Relaxed crystal structures

Ti2FePd (Fm-3m), relaxed in r2SCAN:
{"group": "Fm-3m", "cell": {"a": 6.184}, "sites": [["Ti", "8c", 0.25, 0.25, 0.25], ["Fe", "4a", 0, 0, 0], ["Pd", "4b", 0.5, 0.5, 0.5]]}

FePd6Cu (Fm-3m), relaxed in r2SCAN:
{"group": "Fm-3m", "cell": {"a": 7.701}, "sites": [["Cu", "4a", 0, 0, 0], ["Pd", "24d", 0, 0.25, 0.25], ["Fe", "4b", 0.5, 0.5, 0.5]]}

FePd12Pt3 (Im-3m), relaxed in r2SCAN:
{"group": "Im-3m", "cell": {"a": 7.809}, "sites": [["Fe", "2a", 0, 0, 0], ["Pt", "6b", 0, 0.5, 0.5], ["Pd", "24h", 0, 0.2474, 0.2474]]}

CoRh6Pd (Fm-3m), relaxed in r2SCAN:
{"group": "Fm-3m", "cell": {"a": 7.597}, "sites": [["Pd", "4a", 0, 0, 0], ["Rh", "24d", 0, 0.25, 0.25], ["Co", "4b", 0.5, 0.5, 0.5]]}

Fe2Rh3Pd (P4/mmm), relaxed in r2SCAN:
{"group": "P4/mmm", "cell": {"a": 2.735, "c": 10.868}, "sites": [["Pd", "1a", 0, 0, 0], ["Fe", "2h", 0.5, 0.5, 0.1696], ["Rh", "2g", 0, 0, 0.3247], ["Rh", "1d", 0.5, 0.5, 0.5]]}

FeRh2Pd (P4/mmm), relaxed in r2SCAN:
{"group": "P4/mmm", "cell": {"a": 3.82, "c": 3.774}, "sites": [["Fe", "1a", 0, 0, 0], ["Pd", "1c", 0.5, 0.5, 0], ["Rh", "2e", 0, 0.5, 0.5]]}

Fe3RuPd12 (P4/mmm), relaxed in r2SCAN:
{"group": "P4/mmm", "cell": {"a": 7.745, "c": 3.878}, "sites": [["Ru", "1a", 0, 0, 0], ["Fe", "1c", 0.5, 0.5, 0], ["Fe", "2f", 0, 0.5, 0], ["Pd", "4j", 0.2518, 0.2518, 0], ["Pd", "4m", 0.2532, 0, 0.5], ["Pd", "4o", 0.2511, 0.5, 0.5]]}

Mn4OsPd27 (Pm-3m), relaxed in r2SCAN:
{"group": "Pm-3m", "cell": {"a": 7.799}, "sites": [["Os", "1a", 0, 0, 0], ["Mn", "1b", 0.5, 0.5, 0.5], ["Mn", "3d", 0.5, 0, 0], ["Pd", "3c", 0, 0.5, 0.5], ["Pd", "12i", 0, 0.2468, 0.2468], ["Pd", "12j", 0.5, 0.2494, 0.2494]]}

NiPd5 (Cmmm), relaxed in r2SCAN:
{"group": "Cmmm", "cell": {"a": 3.839, "b": 11.562, "c": 3.899}, "sites": [["Ni", "2a", 0, 0, 0], ["Pd", "2c", 0.5, 0, 0.5], ["Pd", "4i", 0, 0.3383, 0], ["Pd", "4j", 0, 0.1641, 0.5]]}

NiPd5 (P4/mmm), relaxed in r2SCAN:
{"group": "P4/mmm", "cell": {"a": 2.748, "c": 11.351}, "sites": [["Ni", "1a", 0, 0, 0], ["Pd", "1d", 0.5, 0.5, 0.5], ["Pd", "2g", 0, 0, 0.3252], ["Pd", "2h", 0.5, 0.5, 0.1483]]}

NiPd5 (P4/mmm), relaxed in r2SCAN:
{"group": "P4/mmm", "cell": {"a": 2.755, "c": 22.604}, "sites": [["Pd", "1a", 0, 0, 0], ["Pd", "2h", 0.5, 0.5, 0.0887], ["Ni", "2g", 0, 0, 0.1628], ["Pd", "2h", 0.5, 0.5, 0.237], ["Pd", "2g", 0, 0, 0.3257], ["Pd", "2h", 0.5, 0.5, 0.4133], ["Pd", "1b", 0, 0, 0.5]]}

NiPd5 (P4/nmm), relaxed in r2SCAN:
{"group": "P4/nmm", "origin": 2, "cell": {"a": 2.75, "c": 22.635}, "sites": [["Ni", "2c", 0.25, 0.25, 0.0308], ["Pd", "2c", 0.25, 0.25, 0.8935], ["Pd", "2c", 0.25, 0.25, 0.195], ["Pd", "2c", 0.25, 0.25, 0.7177], ["Pd", "2c", 0.25, 0.25, 0.3692], ["Pd", "2c", 0.25, 0.25, 0.5436]]}
